Relaxed structures from a DFT study of interstitial C near the interface of SiO2 on 4H-SiC(11-20)

They can include metastable forms and reference structures, such as a clean host or a free molecule. Learned potentials proposed many of the starting structures, and made any amorphous part.

A periodic cell (C81H4O57Si106, charge -1, net moment 1 μB), relaxed in r2SCAN:
248
Lattice="10.6618 0 0 0 10.0772 0 0.455 0.5969 26.1351" pbc="T T T"
C 8.104 2.134 0.522
Si 2.807 0.177 0.627
C 2.827 2.097 0.585
C 6.422 9.539 0.616
Si 8.123 0.231 0.711
Si 4.572 5.208 0.719
C 4.554 7.098 0.656
C 10.052 7.241 0.722
Si 6.346 7.643 0.655
Si 1.021 2.649 0.765
Si 6.331 2.743 0.767
C 0.934 4.547 0.777
C 6.338 4.615 0.813
Si 9.924 5.371 0.781
C 1.09 9.532 0.756
Si 1.176 7.687 0.882
Si 9.023 2.743 2.135
Si 0.128 0.185 2.222
Si 5.453 0.163 2.164
Si 3.7 2.682 2.185
C 3.688 4.566 2.239
C 7.274 7.122 2.213
Si 3.722 7.726 2.248
Si 9.051 7.785 2.223
C 3.679 9.63 2.196
C 9.017 9.672 2.225
C 0.122 2.069 2.259
C 5.465 2.051 2.255
C 9.03 4.635 2.265
Si 1.914 5.175 2.287
Si 7.252 5.238 2.305
C 1.985 7.045 2.365
Si 2.805 0.175 3.749
C 2.798 2.068 3.737
C 8.137 2.097 3.717
C 6.362 9.624 3.723
Si 8.133 0.203 3.757
Si 1.016 2.688 3.793
Si 6.355 2.69 3.782
C 1.021 4.57 3.815
C 6.354 4.581 3.81
Si 4.581 5.207 3.782
Si 9.914 5.221 3.805
C 4.616 7.107 3.77
C 9.919 7.123 3.773
Si 1.04 7.727 3.82
Si 6.384 7.74 3.761
C 1.032 9.617 3.759
Si 0.139 0.17 5.307
Si 5.47 0.17 5.286
C 0.133 2.062 5.321
C 5.469 2.063 5.312
Si 3.689 2.686 5.294
Si 9.021 2.696 5.293
C 3.693 4.576 5.316
C 9.024 4.583 5.329
Si 1.918 5.205 5.34
Si 7.247 5.21 5.337
C 1.927 7.101 5.341
C 7.259 7.107 5.304
Si 3.705 7.726 5.308
Si 9.03 7.737 5.312
C 3.694 9.615 5.289
C 9.019 9.628 5.294
Si 2.805 0.164 6.838
Si 8.134 0.171 6.839
C 2.801 2.059 6.831
C 8.132 2.065 6.834
C 4.591 7.097 6.837
C 9.92 7.103 6.844
Si 6.366 7.725 6.844
C 1.027 9.612 6.842
C 6.357 9.613 6.827
Si 1.023 2.683 6.865
Si 6.355 2.684 6.858
C 1.029 4.571 6.87
C 6.36 4.574 6.866
Si 4.584 5.202 6.858
Si 9.915 5.207 6.867
Si 1.035 7.724 6.868
C 5.466 2.056 8.392
C 10.795 2.057 8.4
Si 3.688 2.676 8.38
Si 9.019 2.682 8.391
C 3.696 4.565 8.391
C 9.028 4.571 8.396
Si 1.92 5.197 8.411
Si 7.252 5.2 8.404
C 1.926 7.093 8.393
C 7.257 7.096 8.376
Si 3.702 7.716 8.377
Si 9.032 7.722 8.385
C 3.692 9.604 8.372
C 9.02 9.611 8.372
Si 5.467 10.238 8.379
Si 10.797 10.24 8.388
C 2.795 2.044 9.902
C 8.128 2.055 9.923
Si 6.353 2.674 9.947
C 1.035 4.561 9.947
C 6.367 4.564 9.94
Si 4.59 5.189 9.936
Si 9.922 5.195 9.941
C 4.598 7.083 9.895
C 9.929 7.091 9.909
Si 1.04 7.714 9.932
Si 6.373 7.716 9.918
C 1.021 9.605 9.919
C 6.352 9.605 9.913
Si 2.798 10.228 9.92
Si 8.13 10.238 9.917
Si 1.018 2.673 9.957
Si 3.677 2.659 11.444
C 7.287 7.088 11.439
Si 3.712 7.693 11.431
C 9.011 9.608 11.441
C 5.455 2.051 11.485
C 10.782 2.059 11.504
Si 9.009 2.673 11.482
C 3.702 4.541 11.467
C 9.041 4.561 11.475
Si 1.932 5.185 11.494
Si 7.265 5.19 11.482
C 1.939 7.078 11.453
Si 9.058 7.719 11.451
C 3.686 9.583 11.453
Si 5.449 10.236 11.459
Si 10.788 10.238 11.467
C 2.742 2.009 12.912
C 4.662 7.011 12.892
C 8.103 2.047 13.004
C 6.388 4.553 13.036
Si 4.604 5.134 13.019
Si 9.949 5.198 13.015
C 9.959 7.082 12.973
Si 1.078 7.709 13.008
Si 6.395 7.72 12.959
C 1.007 9.582 12.982
C 6.313 9.612 12.983
Si 2.764 10.206 12.993
Si 8.091 10.23 12.982
Si 1.014 2.688 13.077
Si 6.354 2.668 13.055
C 1.08 4.589 13.062
Si 3.569 2.562 14.444
Si 3.864 7.644 14.392
C 8.99 9.529 14.425
Si 8.995 2.704 14.525
Si 7.298 5.273 14.531
C 2.087 7.149 14.523
C 7.275 7.136 14.505
Si 9.034 7.697 14.486
C 3.726 9.486 14.48
Si 10.7 10.184 14.485
C 5.359 2.016 14.571
C 10.737 1.993 14.575
C 3.722 4.465 14.597
C 9.044 4.591 14.559
Si 1.979 5.273 14.626
Si 5.454 10.2 14.579
H 8.521 9.889 15.348
H 2.861 2.041 15.629
O 4.769 7.222 15.72
O 9.798 6.978 15.764
O 0.608 9.389 15.783
O 3.1 9.406 15.826
O 6.197 9.44 15.831
O 8.397 2.189 15.935
O 5.453 2.664 15.89
O 0.956 4.986 15.866
O 6.42 4.986 15.879
Si 1.808 8.341 15.949
O 0.303 2.342 15.978
Si 4.978 4.256 16.001
Si 10.029 5.35 15.996
Si 6.297 7.797 15.968
Si 9.671 1.617 16.985
O 1.68 7.548 17.341
O 4.332 4.596 17.431
O 6.902 7.471 17.438
C 9.729 5.399 17.869
O 9.665 2.786 18.226
O 8.86 5.522 18.641
Si 1.718 7.784 18.937
Si 7.118 8.152 18.905
Si 4.539 4.275 18.992
O 8.566 8.863 18.964
O 5.813 9.114 19.095
O 3.304 8.016 19.213
O 4.08 2.77 19.283
O 0.627 8.927 19.279
O 6.09 4.407 19.385
Si 9.339 2.365 19.742
O 3.606 10.414 19.662
Si 4.381 9.036 19.837
O 3.678 5.27 19.902
O 1.381 6.512 19.894
Si 9.833 9.353 19.858
O 9.755 0.851 20.093
O 7.777 2.537 20.135
Si 3.29 1.771 20.245
O 1.719 2.112 20.239
O 7.075 7.158 20.172
Si 6.878 3.758 20.641
O 10.153 3.301 20.791
Si 2.448 5.727 20.832
Si 0.972 3.041 21.328
O 7.732 4.92 21.35
O 4.624 8.659 21.394
O 9.742 8.714 21.35
O 1.723 4.461 21.507
Si 7.19 6.41 21.59
O 3.712 1.82 21.804
O 5.819 3.278 21.753
O 3.059 6.632 22.035
O 5.707 6.405 22.26
Si 4.44 7.402 22.39
O 8.217 7.078 22.644
Si 4.999 2.249 22.656
O 1.01 2.308 22.793
Si 9.026 8.468 22.757
O 5.879 0.954 22.996
O 7.967 9.612 23.159
Si 7.17 0.699 23.927
O 8.066 2.055 23.936
O 4.413 7.953 23.907
O 10.161 8.355 23.924
O 4.541 2.937 24.036
O 10.046 3.792 24.061
Si 0.86 3.14 24.164
O 2.221 4.035 24.356
O 7.595 4.588 24.431
Si 8.644 3.328 24.744
Si 3.641 3.686 25.123
Si 3.966 8.377 25.38
Si 10.315 9.006 25.384
O 6.47 10.506 25.393
O 4.314 5.117 25.536
Si 7.768 5.814 25.503
O 7.447 7.435 25.456
O 0.985 9.974 25.526
O 3.876 10.015 25.489
O 9.162 10.139 25.529
O 0.761 2.46 25.639
H 6.016 2.908 25.737
O 9.377 5.67 25.682
O 2.48 7.761 25.702
H 1.916 5.541 26.042

A periodic cell (C81H4O57Si106), relaxed in r2SCAN:
248
Lattice="10.6618 0 0 0 10.0772 0 0.455 0.5969 26.1351" pbc="T T T"
C 8.105 2.114 0.521
Si 2.807 0.153 0.616
C 2.829 2.076 0.585
C 6.421 9.52 0.618
Si 8.122 0.212 0.711
Si 4.573 5.189 0.718
C 4.555 7.078 0.662
C 10.051 7.221 0.739
Si 6.345 7.625 0.66
C 1.086 9.513 0.749
Si 1.024 2.634 0.768
Si 6.333 2.726 0.768
C 0.936 4.53 0.772
C 6.339 4.598 0.811
Si 9.923 5.353 0.778
Si 1.174 7.67 0.886
Si 9.025 2.731 2.132
Si 0.13 0.174 2.219
Si 5.452 0.152 2.16
Si 3.702 2.67 2.183
C 3.688 4.554 2.238
C 7.274 7.11 2.218
Si 3.723 7.715 2.249
Si 9.05 7.773 2.23
C 3.678 9.618 2.192
C 9.018 9.661 2.226
C 5.466 2.04 2.257
C 0.124 2.058 2.261
C 9.032 4.622 2.263
Si 1.916 5.165 2.282
Si 7.254 5.226 2.302
C 1.986 7.035 2.369
Si 2.806 0.17 3.744
C 2.799 2.062 3.738
C 8.139 2.092 3.717
C 6.363 9.619 3.722
Si 8.133 0.199 3.755
Si 1.018 2.684 3.791
Si 6.357 2.686 3.779
C 1.023 4.565 3.813
C 6.355 4.576 3.808
Si 4.584 5.202 3.778
Si 9.916 5.216 3.8
C 4.617 7.102 3.773
C 9.921 7.118 3.78
Si 1.041 7.723 3.82
Si 6.385 7.735 3.761
C 1.033 9.612 3.759
Si 0.141 0.173 5.304
Si 5.472 0.171 5.281
C 0.136 2.063 5.323
C 5.471 2.064 5.312
Si 3.692 2.688 5.288
Si 9.024 2.698 5.288
C 3.695 4.578 5.314
C 9.027 4.585 5.327
Si 1.921 5.208 5.333
Si 7.25 5.213 5.33
C 1.93 7.103 5.344
C 7.261 7.109 5.307
Si 3.707 7.729 5.306
Si 9.031 7.739 5.313
C 3.696 9.617 5.288
C 9.021 9.63 5.296
Si 2.807 0.173 6.832
Si 8.137 0.179 6.837
C 2.804 2.068 6.83
C 8.135 2.073 6.835
Si 6.358 2.693 6.849
Si 4.589 5.212 6.85
C 4.594 7.107 6.84
Si 6.369 7.734 6.841
C 1.029 9.622 6.846
C 6.36 9.622 6.828
Si 1.027 2.692 6.858
C 1.032 4.581 6.866
C 6.363 4.582 6.861
Si 9.92 5.216 6.857
C 9.923 7.112 6.851
Si 1.038 7.733 6.865
C 5.47 2.071 8.388
C 10.799 2.073 8.401
Si 3.692 2.693 8.37
Si 9.024 2.698 8.382
C 3.701 4.582 8.388
C 9.033 4.586 8.389
Si 1.926 5.214 8.398
Si 7.258 5.216 8.39
C 1.929 7.11 8.397
C 7.261 7.111 8.379
Si 3.706 7.732 8.374
Si 9.035 7.737 8.386
C 3.695 9.62 8.373
C 9.024 9.626 8.378
Si 5.471 10.253 8.372
Si 10.801 10.256 8.386
C 2.799 2.067 9.901
C 8.132 2.074 9.924
Si 1.024 2.698 9.945
Si 6.357 2.697 9.93
C 1.042 4.585 9.937
C 6.374 4.586 9.927
Si 4.599 5.213 9.923
Si 9.928 5.218 9.921
C 4.603 7.106 9.9
C 9.932 7.113 9.922
Si 1.043 7.738 9.93
Si 6.377 7.737 9.915
C 1.023 9.63 9.928
C 6.357 9.626 9.913
Si 2.802 10.251 9.913
Si 8.134 10.256 9.917
Si 3.684 2.691 11.428
C 7.29 7.117 11.45
Si 3.716 7.723 11.429
Si 5.455 10.261 11.449
C 5.46 2.076 11.472
C 10.784 2.09 11.507
Si 9.014 2.702 11.465
C 3.715 4.573 11.462
C 9.046 4.59 11.457
Si 1.948 5.22 11.468
Si 7.269 5.219 11.458
C 1.942 7.113 11.459
Si 9.062 7.746 11.464
C 3.69 9.613 11.453
C 9.016 9.633 11.456
Si 10.791 10.268 11.47
C 2.748 2.044 12.905
C 4.661 7.05 12.906
C 8.1 2.062 13.007
Si 6.344 2.704 13.024
C 1.1 4.633 13.031
C 6.39 4.583 13.008
Si 4.613 5.174 13.011
Si 9.979 5.242 12.966
C 9.964 7.124 13.011
Si 1.084 7.756 13.01
Si 6.396 7.751 12.965
C 1.009 9.628 13.002
C 6.314 9.646 12.986
Si 2.772 10.242 12.985
Si 8.095 10.239 12.992
Si 1.032 2.735 13.053
Si 3.571 2.616 14.422
Si 3.868 7.701 14.401
C 5.36 2.084 14.545
Si 9.008 2.742 14.455
C 9.101 4.616 14.477
Si 7.354 5.286 14.462
C 2.088 7.228 14.532
C 7.264 7.174 14.532
Si 9.037 7.703 14.549
C 3.728 9.543 14.481
C 8.998 9.562 14.472
Si 10.71 10.221 14.504
C 10.75 2.034 14.577
C 3.704 4.52 14.582
Si 1.992 5.349 14.575
Si 5.447 10.267 14.561
H 8.516 9.95 15.377
H 2.906 2.101 15.636
O 4.78 7.289 15.742
O 5.532 2.786 15.823
O 0.993 5.073 15.813
O 3.072 9.491 15.813
O 6.204 9.54 15.821
Si 10.046 5.312 15.947
O 9.723 6.926 15.87
O 0.571 9.478 15.861
O 0.403 2.397 15.983
O 8.511 2.358 15.987
Si 6.298 7.906 15.984
Si 1.792 8.419 15.971
Si 4.819 4.306 16.081
C 6.555 4.964 16.128
Si 9.771 2.78 16.959
O 7.249 5.117 17.118
O 9.773 4.385 17.26
O 1.658 7.631 17.365
O 4.064 4.463 17.496
O 6.888 7.655 17.463
O 9.735 2.016 18.351
Si 4.401 4.159 19.046
Si 1.7 7.796 18.972
Si 7.091 8.234 18.967
O 8.553 8.947 19.023
O 5.771 9.167 19.204
O 4.1 2.608 19.311
O 3.303 7.939 19.25
O 5.947 4.378 19.413
O 0.6 8.941 19.353
O 3.429 10.317 19.765
Si 9.267 2.116 19.895
O 1.313 6.5 19.87
Si 4.322 9.004 19.911
O 7.708 2.497 20.015
O 3.498 5.074 19.989
Si 9.81 9.236 20.026
O 7.106 7.161 20.168
Si 3.236 1.712 20.312
O 1.697 2.178 20.264
O 9.646 0.685 20.511
Si 6.818 3.71 20.601
O 10.066 3.212 20.763
Si 2.312 5.697 20.873
O 7.702 4.885 21.256
Si 0.884 3.038 21.363
O 9.718 8.4 21.397
O 4.576 8.621 21.456
O 1.485 4.517 21.585
Si 7.129 6.355 21.572
O 5.838 3.197 21.76
O 3.687 1.783 21.857
O 2.973 6.612 22.04
O 5.615 6.308 22.164
Si 4.381 7.331 22.406
Si 5.003 2.193 22.682
O 8.075 6.992 22.722
O 0.964 2.27 22.8
Si 8.97 8.334 22.821
O 5.884 0.894 23
O 7.985 9.568 23.139
Si 7.186 0.652 23.926
O 8.068 2.019 23.929
O 4.413 7.851 23.93
O 10.115 8.254 23.972
O 4.567 2.907 24.052
O 10.04 3.771 24.066
Si 0.852 3.115 24.174
O 2.231 3.986 24.34
O 7.591 4.559 24.432
Si 8.638 3.297 24.745
Si 3.647 3.658 25.127
Si 3.965 8.34 25.387
Si 10.301 8.97 25.402
O 6.474 10.468 25.389
O 4.313 5.094 25.536
Si 7.768 5.793 25.5
O 7.447 7.418 25.462
O 0.971 9.944 25.52
O 3.874 9.98 25.478
O 9.153 10.111 25.525
O 0.757 2.439 25.648
H 6.019 2.88 25.741
O 9.377 5.655 25.678
O 2.475 7.734 25.708
H 1.918 5.523 26.036

A periodic cell (C81H4O57Si106), relaxed in r2SCAN:
248
Lattice="10.6618 0 0 0 10.0772 0 0.455 0.5969 26.1351" pbc="T T T"
C 8.103 2.128 0.521
Si 2.805 0.172 0.628
C 2.827 2.092 0.587
C 6.42 9.533 0.615
Si 8.121 0.225 0.711
Si 4.573 5.204 0.721
C 4.554 7.093 0.66
C 10.051 7.234 0.729
Si 6.345 7.637 0.659
Si 1.023 2.646 0.775
Si 6.33 2.737 0.767
C 0.934 4.542 0.78
C 6.337 4.609 0.812
Si 9.923 5.364 0.781
C 1.088 9.526 0.757
Si 1.176 7.681 0.885
Si 9.022 2.738 2.135
Si 0.127 0.18 2.225
Si 5.45 0.158 2.163
Si 3.699 2.678 2.186
C 3.686 4.562 2.239
C 7.272 7.117 2.217
Si 9.048 7.78 2.228
C 3.676 9.626 2.198
C 9.015 9.667 2.226
C 5.463 2.046 2.255
C 0.12 2.064 2.264
C 9.028 4.629 2.264
Si 1.913 5.171 2.288
Si 7.25 5.232 2.305
Si 3.72 7.722 2.251
C 1.983 7.042 2.368
Si 2.802 0.172 3.749
C 2.795 2.064 3.739
C 8.135 2.092 3.718
C 6.359 9.62 3.724
Si 8.129 0.199 3.757
Si 1.013 2.685 3.795
Si 6.353 2.686 3.781
C 1.018 4.566 3.816
C 6.351 4.577 3.81
Si 4.579 5.204 3.782
Si 9.912 5.217 3.803
C 4.613 7.103 3.774
C 9.916 7.119 3.778
Si 1.037 7.724 3.822
Si 6.381 7.736 3.763
C 1.029 9.613 3.763
Si 0.135 0.168 5.309
Si 5.466 0.166 5.285
C 0.129 2.058 5.324
C 5.465 2.059 5.313
Si 3.686 2.683 5.292
Si 9.018 2.693 5.29
C 3.689 4.573 5.316
C 9.02 4.58 5.327
Si 1.915 5.203 5.338
Si 7.244 5.208 5.334
C 1.923 7.098 5.346
C 7.255 7.104 5.307
Si 3.701 7.724 5.309
Si 9.026 7.734 5.314
C 3.69 9.612 5.292
C 9.015 9.624 5.298
Si 2.8 0.162 6.837
Si 8.129 0.168 6.84
C 2.796 2.057 6.832
C 8.127 2.062 6.834
C 4.586 7.096 6.842
Si 6.361 7.723 6.843
C 1.022 9.611 6.849
C 6.353 9.611 6.831
Si 1.019 2.681 6.862
Si 6.35 2.682 6.854
C 1.024 4.57 6.87
C 6.355 4.571 6.863
Si 4.58 5.201 6.854
Si 9.912 5.205 6.859
C 9.915 7.101 6.851
Si 1.03 7.722 6.869
C 5.46 2.054 8.392
C 10.789 2.056 8.402
Si 3.682 2.676 8.376
Si 9.014 2.68 8.383
C 3.691 4.565 8.389
C 9.022 4.569 8.387
Si 1.917 5.197 8.404
Si 7.247 5.199 8.395
C 1.92 7.093 8.399
C 7.251 7.094 8.38
Si 3.696 7.715 8.377
Si 9.026 7.72 8.388
C 3.685 9.603 8.377
C 9.015 9.609 8.38
Si 5.462 10.236 8.378
Si 10.791 10.239 8.391
C 2.788 2.044 9.903
C 8.119 2.05 9.922
Si 1.013 2.675 9.948
Si 6.344 2.673 9.938
C 1.03 4.563 9.943
C 6.36 4.562 9.933
Si 4.585 5.19 9.927
Si 9.917 5.194 9.919
C 4.591 7.084 9.902
C 9.922 7.09 9.922
Si 1.032 7.715 9.934
Si 6.366 7.714 9.917
C 1.013 9.607 9.932
C 6.346 9.603 9.919
Si 2.791 10.229 9.919
Si 8.123 10.232 9.921
Si 3.668 2.662 11.436
C 9.035 4.56 11.446
C 7.279 7.086 11.447
Si 3.704 7.696 11.432
C 5.443 2.048 11.481
C 10.772 2.061 11.505
Si 9.002 2.671 11.461
C 3.696 4.545 11.461
Si 1.93 5.192 11.481
Si 7.258 5.189 11.464
C 1.929 7.086 11.462
Si 9.051 7.717 11.465
C 3.677 9.586 11.458
C 9.006 9.602 11.457
Si 5.442 10.233 11.458
Si 10.782 10.239 11.477
C 2.736 2.015 12.916
C 4.648 7.015 12.904
C 8.077 2.012 12.991
Si 6.328 2.665 13.039
C 6.375 4.548 13.018
Si 4.596 5.138 13.005
Si 9.951 5.212 12.961
C 9.954 7.091 13.009
Si 1.071 7.722 13.016
Si 6.383 7.717 12.961
C 0.997 9.597 13.014
C 6.301 9.606 12.992
Si 2.762 10.212 12.994
Si 8.082 10.193 12.995
Si 1.016 2.701 13.055
C 1.082 4.599 13.054
Si 3.565 2.574 14.443
Si 8.965 2.702 14.429
C 9.025 4.575 14.433
Si 3.855 7.658 14.403
Si 7.283 5.273 14.494
C 7.257 7.133 14.512
C 2.073 7.182 14.536
C 3.716 9.5 14.486
C 8.986 9.517 14.482
Si 10.692 10.188 14.519
C 5.353 2.019 14.57
C 10.717 2.008 14.571
C 3.728 4.478 14.592
Si 1.995 5.303 14.607
Si 9.025 7.649 14.554
Si 5.443 10.202 14.584
H 8.497 9.903 15.385
H 2.871 2.059 15.637
O 4.755 7.24 15.741
O 6.195 9.448 15.839
O 3.054 9.454 15.813
O 5.466 2.672 15.886
O 0.984 5.025 15.852
O 6.445 4.978 15.87
Si 10.009 5.176 15.924
O 9.682 6.816 15.866
O 0.554 9.429 15.872
O 0.373 2.405 15.96
O 8.476 2.4 15.985
Si 4.988 4.266 15.995
Si 6.288 7.802 15.981
Si 1.782 8.376 15.967
Si 9.748 3.014 16.853
O 4.348 4.615 17.427
O 1.665 7.568 17.352
O 6.912 7.496 17.456
O 9.777 2.462 18.342
C 9.048 5.3 18.864
O 9.586 6.292 18.874
Si 1.724 7.789 18.949
Si 7.119 8.198 18.92
Si 4.548 4.278 18.987
O 8.553 8.963 18.961
O 5.809 9.135 19.118
O 3.307 8.027 19.215
O 4.059 2.781 19.264
O 0.611 8.917 19.306
O 6.11 4.373 19.363
O 3.596 10.425 19.646
Si 9.349 2.26 19.881
O 3.718 5.28 19.919
O 1.411 6.492 19.876
Si 4.371 9.052 19.852
Si 9.825 9.286 19.939
O 7.784 2.512 20.14
Si 3.289 1.778 20.24
O 1.714 2.109 20.242
O 7.136 7.178 20.172
O 9.755 0.77 20.284
Si 6.879 3.743 20.642
O 10.161 3.275 20.837
Si 2.471 5.725 20.836
O 7.73 4.927 21.325
Si 0.999 3.03 21.36
O 9.711 8.544 21.363
O 4.607 8.678 21.406
O 1.738 4.456 21.496
Si 7.168 6.411 21.598
O 3.722 1.825 21.793
O 5.826 3.273 21.751
O 3.038 6.65 22.039
O 5.667 6.395 22.204
Si 4.423 7.413 22.396
Si 5.004 2.243 22.662
O 8.151 7.048 22.708
O 1.038 2.295 22.813
Si 9 8.416 22.798
O 5.888 0.949 22.989
O 7.979 9.611 23.136
Si 7.178 0.69 23.927
O 8.07 2.049 23.929
O 4.425 7.942 23.915
O 10.149 8.325 23.942
O 4.538 2.934 24.033
O 10.048 3.777 24.052
Si 0.863 3.135 24.183
O 2.222 4.033 24.36
O 7.597 4.58 24.429
Si 8.646 3.32 24.747
Si 3.642 3.683 25.129
Si 3.968 8.373 25.388
Si 10.31 8.997 25.398
O 6.472 10.491 25.386
O 4.317 5.113 25.535
Si 7.77 5.807 25.504
O 7.45 7.43 25.461
O 0.978 9.968 25.528
O 3.876 10.01 25.489
O 9.155 10.129 25.525
O 0.758 2.455 25.651
H 6.015 2.898 25.737
O 9.38 5.66 25.679
O 2.48 7.757 25.702
H 1.917 5.536 26.045

A periodic cell (C81H4O57Si106), relaxed in r2SCAN:
248
Lattice="10.6618 0 0 0 10.0772 0 0.455 0.5969 26.1351" pbc="T T T"
C 8.105 2.108 0.519
Si 2.806 0.15 0.609
C 2.83 2.074 0.571
C 6.418 9.515 0.614
Si 8.119 0.207 0.71
Si 4.571 5.185 0.715
C 4.552 7.074 0.659
C 10.05 7.217 0.744
Si 6.343 7.62 0.66
C 1.086 9.51 0.748
Si 1.024 2.63 0.755
Si 6.332 2.72 0.765
C 0.934 4.527 0.771
C 6.337 4.592 0.812
Si 9.921 5.349 0.78
Si 1.175 7.666 0.884
Si 9.023 2.729 2.131
Si 5.448 0.15 2.158
Si 0.127 0.172 2.218
Si 3.699 2.667 2.177
C 3.685 4.551 2.238
C 7.269 7.107 2.221
Si 3.719 7.713 2.247
Si 9.046 7.771 2.233
C 3.673 9.617 2.19
C 9.014 9.658 2.227
C 5.463 2.038 2.256
C 0.123 2.056 2.254
C 9.028 4.62 2.267
Si 1.911 5.162 2.283
Si 7.249 5.223 2.304
C 1.982 7.033 2.37
Si 2.8 0.17 3.743
C 2.795 2.062 3.736
C 8.135 2.091 3.719
C 6.356 9.619 3.723
Si 8.128 0.198 3.755
Si 1.013 2.683 3.789
Si 6.351 2.685 3.78
C 1.016 4.565 3.817
C 6.349 4.575 3.813
Si 4.577 5.202 3.78
Si 9.909 5.216 3.805
C 4.61 7.102 3.775
C 9.914 7.118 3.784
Si 1.035 7.722 3.821
Si 6.378 7.735 3.763
C 1.027 9.612 3.761
Si 0.133 0.174 5.305
Si 5.464 0.173 5.283
C 0.129 2.065 5.325
C 5.464 2.066 5.316
Si 3.684 2.689 5.291
Si 9.017 2.699 5.292
C 3.687 4.579 5.32
C 9.018 4.586 5.335
Si 1.912 5.208 5.34
Si 7.241 5.214 5.337
C 1.92 7.104 5.349
C 7.251 7.111 5.311
Si 3.698 7.73 5.308
Si 9.022 7.74 5.314
C 3.688 9.619 5.291
C 9.012 9.631 5.299
Si 2.798 0.176 6.836
Si 8.127 0.183 6.839
C 2.795 2.071 6.836
C 8.126 2.077 6.841
C 4.582 7.11 6.846
Si 6.357 7.737 6.844
C 6.35 9.625 6.833
Si 1.017 2.695 6.864
Si 6.348 2.696 6.857
C 1.021 4.583 6.878
C 6.352 4.585 6.872
Si 4.576 5.214 6.858
Si 9.908 5.219 6.868
C 9.912 7.115 6.853
Si 1.027 7.736 6.869
C 1.019 9.624 6.85
C 5.459 2.076 8.399
C 10.788 2.078 8.41
Si 3.68 2.696 8.38
Si 9.012 2.703 8.391
C 3.687 4.586 8.4
C 9.019 4.591 8.407
Si 1.912 5.218 8.414
Si 7.242 5.221 8.404
C 1.916 7.114 8.405
C 7.246 7.116 8.384
Si 3.692 7.736 8.38
Si 9.021 7.742 8.384
C 3.683 9.625 8.38
C 9.012 9.632 8.38
Si 5.459 10.258 8.378
Si 10.79 10.261 8.39
C 2.787 2.073 9.913
C 8.119 2.084 9.935
Si 6.342 2.703 9.945
C 6.356 4.592 9.948
Si 4.579 5.218 9.939
Si 9.912 5.226 9.942
C 4.586 7.112 9.909
C 9.918 7.12 9.916
Si 1.029 7.743 9.936
Si 6.36 7.744 9.917
C 1.011 9.635 9.933
C 6.343 9.634 9.922
Si 2.79 10.256 9.921
Si 8.12 10.266 9.916
Si 1.012 2.703 9.957
C 1.025 4.592 9.962
Si 3.668 2.696 11.447
C 7.271 7.125 11.448
Si 3.7 7.729 11.439
Si 9.042 7.756 11.444
C 5.446 2.087 11.492
C 10.772 2.098 11.521
Si 9.001 2.713 11.478
C 3.691 4.578 11.482
C 9.028 4.599 11.49
Si 1.923 5.226 11.502
Si 7.248 5.228 11.483
C 1.926 7.118 11.47
C 3.675 9.619 11.463
C 9.001 9.646 11.452
Si 5.439 10.271 11.461
Si 10.78 10.274 11.474
C 2.736 2.051 12.928
C 4.64 7.056 12.917
C 8.09 2.095 13.019
C 6.374 4.597 13.047
Si 4.587 5.18 13.029
Si 9.938 5.252 13.011
C 9.943 7.135 12.976
Si 1.069 7.755 13.019
Si 6.375 7.763 12.96
C 0.999 9.629 13.006
C 6.301 9.656 12.995
Si 2.763 10.247 12.999
Si 8.075 10.274 12.98
Si 1.018 2.741 13.073
Si 6.33 2.714 13.054
C 1.069 4.641 13.089
Si 3.849 7.695 14.422
C 8.98 9.61 14.44
Si 3.564 2.607 14.457
Si 8.984 2.751 14.496
Si 7.272 5.335 14.531
C 7.263 7.193 14.507
Si 9.008 7.779 14.459
C 3.714 9.537 14.496
Si 10.696 10.238 14.494
C 10.727 2.047 14.583
C 5.355 2.06 14.578
C 3.708 4.513 14.62
C 9.031 4.649 14.59
C 2.06 7.216 14.56
Si 5.445 10.24 14.594
Si 1.971 5.334 14.654
H 8.49 9.957 15.356
H 2.876 2.085 15.652
O 9.803 7.104 15.741
O 4.763 7.282 15.751
O 3.061 9.489 15.828
O 6.2 9.488 15.85
O 5.486 2.718 15.888
O 6.415 5.045 15.89
O 0.92 5.062 15.905
Si 10.022 5.508 15.934
O 0.565 9.518 15.857
O 8.462 2.242 15.984
O 0.377 2.357 16.006
Si 4.977 4.301 16.017
Si 6.301 7.842 15.99
Si 1.766 8.438 15.979
Si 9.718 2.554 17.013
O 4.337 4.616 17.45
O 6.97 7.482 17.426
O 1.629 7.636 17.364
O 9.435 5.34 17.514
C 9.242 4.142 17.963
O 9.749 1.621 18.324
Si 7.198 8.071 18.937
Si 4.565 4.255 19.004
Si 1.741 7.785 18.971
O 8.64 8.817 19.01
O 3.323 8.032 19.209
O 5.892 9.005 19.163
O 3.963 2.806 19.29
O 6.141 4.255 19.326
O 0.654 8.901 19.42
O 3.802 10.417 19.647
O 1.431 6.437 19.823
Si 9.324 1.992 19.866
O 3.796 5.314 19.927
Si 4.443 8.983 19.869
O 7.772 2.339 20.12
Si 9.847 9.164 20.061
O 7.202 7.014 20.153
Si 3.324 1.711 20.261
O 1.725 1.89 20.256
O 9.664 0.592 20.593
O 10.196 3.123 20.631
Si 6.928 3.623 20.596
Si 2.482 5.66 20.796
Si 0.992 2.911 21.273
O 1.757 4.335 21.35
O 7.766 4.795 21.317
O 9.73 8.302 21.416
O 4.614 8.58 21.422
Si 7.184 6.272 21.594
O 5.843 3.188 21.702
O 3.721 1.784 21.823
O 3.016 6.557 22.043
O 5.662 6.282 22.172
Si 4.421 7.301 22.394
Si 5.028 2.198 22.658
O 0.991 2.276 22.774
O 8.096 6.936 22.757
Si 8.977 8.29 22.836
O 5.905 0.899 22.99
O 7.986 9.527 23.143
Si 7.2 0.632 23.919
O 8.088 1.998 23.928
O 4.421 7.847 23.915
O 4.578 2.923 24.022
O 10.043 3.763 24.045
O 10.122 8.235 23.987
Si 0.86 3.115 24.147
O 2.235 3.994 24.318
O 7.593 4.542 24.437
Si 8.647 3.284 24.739
Si 3.652 3.659 25.105
Si 3.967 8.333 25.374
Si 10.3 8.964 25.409
O 6.477 10.458 25.381
O 4.314 5.092 25.53
Si 7.769 5.783 25.498
O 7.45 7.409 25.466
O 0.968 9.941 25.522
O 3.873 9.974 25.472
O 9.15 10.102 25.527
O 0.765 2.442 25.625
H 6.016 2.87 25.741
O 9.379 5.644 25.678
O 2.476 7.732 25.704
H 1.916 5.523 26.036
